Relaxed structures from a DFT study of cleavage through a sheet of In on Al sites in the (10-10) plane of AlN (P63mc); wurtzite structure, 1.62 In per nm² or 1 per 4 primitive cells of the plane, neutral cell, cut between atomic planes 1.79 Å apart, with Al and N outermost on both sides

They can include metastable forms, forms that only their symmetry keeps from distorting, and reference structures, such as a clean host or a free molecule. Many lattices were held, and may come from another functional. Learned potentials proposed many of the starting structures, and made any amorphous part.

A slab (31 Al, 1 In and 32 N atoms), relaxed in r2SCAN with the first 16 atoms held:
64
Lattice="6.2097 -4.9754 0 6.2097 4.9754 0 0 0 21.5" pbc="T T F"
N 6.209 -4.375 9.835
Al 3.104 -2.476 9.835
Al 6.209 -2.476 9.835
Al 9.314 -2.476 9.835
N 3.104 0.6 9.835
N 6.209 0.6 9.835
N 9.314 0.6 9.835
Al 6.209 2.499 9.835
Al 6.209 -4.964 11.628
N 3.104 -1.887 11.628
N 6.209 -1.887 11.628
N 9.314 -1.887 11.628
Al 3.104 0.011 11.628
Al 6.209 0.011 11.628
Al 9.314 0.011 11.628
N 6.209 3.088 11.628
N 3.104 -2.381 6.312
N 6.209 -2.38 6.311
N 9.314 -2.381 6.312
N 6.209 2.594 6.311
Al 6.209 -4.108 6.57
Al 3.104 0.867 6.57
Al 6.209 0.867 6.571
Al 9.314 0.867 6.57
Al 4.657 -1.79 7.029
Al 7.762 -1.79 7.029
Al 4.657 3.185 7.029
Al 7.761 3.185 7.029
N 1.552 0.102 7.105
N 4.657 0.102 7.106
N 7.762 0.102 7.106
N 10.867 0.102 7.105
N 4.657 -1.899 8.986
N 7.761 -1.899 8.986
Al 1.552 -0.029 9.019
Al 4.657 -0.029 9.02
Al 7.761 -0.029 9.02
Al 10.866 -0.029 9.019
N 4.657 3.077 8.986
N 7.761 3.077 8.986
Al 4.661 -2.49 12.494
Al 7.758 -2.49 12.494
N 1.547 0.593 12.524
N 4.656 0.6 12.498
N 7.762 0.6 12.498
N 10.871 0.593 12.524
Al 4.658 2.482 12.468
Al 7.76 2.482 12.468
N 4.56 -1.821 14.283
N 7.858 -1.821 14.283
N 4.67 3.083 14.295
N 7.749 3.083 14.295
Al 1.567 -0.004 14.392
Al 4.641 0.048 14.375
Al 7.778 0.048 14.375
Al 10.851 -0.004 14.392
Al 3.135 2.362 14.938
Al 9.283 2.362 14.938
Al 6.209 2.373 14.97
N 3.095 0.622 15.171
N 6.209 0.605 15.151
N 9.324 0.622 15.171
N 6.209 -4.608 15.269
In 6.209 -2.578 15.337

A periodic cell of the crystal with a sheet of the guest (31 Al, 1 In and 32 N atoms), relaxed in r2SCAN with its height free:
64
Lattice="6.2097 -4.9754 0 6.2097 4.9754 0 0 0 10.8302" pbc="T T T"
N 3.111 -1.886 0.893
N 9.311 -1.886 0.893
Al 3.102 0.016 0.897
Al 9.32 0.016 0.897
Al 6.211 0.052 0.935
N 6.211 3.046 0.91
Al 6.211 4.938 0.919
N 6.211 -1.818 1.091
Al 4.644 -2.473 1.846
Al 7.779 -2.473 1.846
N 1.548 0.598 1.805
N 4.64 0.612 1.815
N 7.782 0.612 1.815
N 10.875 0.598 1.805
Al 4.65 2.499 1.809
Al 7.773 2.499 1.809
N 4.645 -1.885 3.632
N 7.777 -1.885 3.632
Al 1.553 0.016 3.607
Al 4.654 0.013 3.609
Al 7.769 0.013 3.609
Al 10.87 0.016 3.607
N 4.663 3.094 3.598
N 7.759 3.094 3.598
N 6.211 -4.37 4.512
Al 3.092 -2.473 4.506
Al 6.211 -2.47 4.514
Al 9.33 -2.473 4.506
N 3.104 0.605 4.507
N 6.211 0.601 4.505
N 9.319 0.605 4.507
Al 6.211 2.503 4.503
Al 6.211 -4.957 6.311
N 3.086 -1.881 6.284
N 6.211 -1.89 6.315
N 9.336 -1.881 6.284
Al 3.105 0.014 6.301
Al 6.211 0.014 6.306
Al 9.317 0.014 6.301
N 6.211 3.097 6.298
Al 4.629 -2.472 7.18
Al 7.794 -2.472 7.18
N 1.556 0.599 7.221
N 4.658 0.613 7.194
N 7.764 0.613 7.194
N 10.866 0.599 7.221
Al 4.664 2.502 7.197
Al 7.759 2.502 7.197
N 4.498 -1.815 8.917
N 7.924 -1.815 8.917
Al 1.567 -0.04 9.007
Al 10.855 -0.04 9.007
Al 4.632 0.054 8.997
Al 7.79 0.054 8.997
N 4.672 3.046 9.003
N 7.75 3.046 9.003
N 6.211 -4.577 9.928
In 6.211 -2.465 9.928
N 3.086 0.609 9.93
N 6.211 0.572 9.929
N 9.337 0.609 9.93
Al 3.134 2.5 9.919
Al 6.211 2.492 9.926
Al 9.289 2.5 9.919
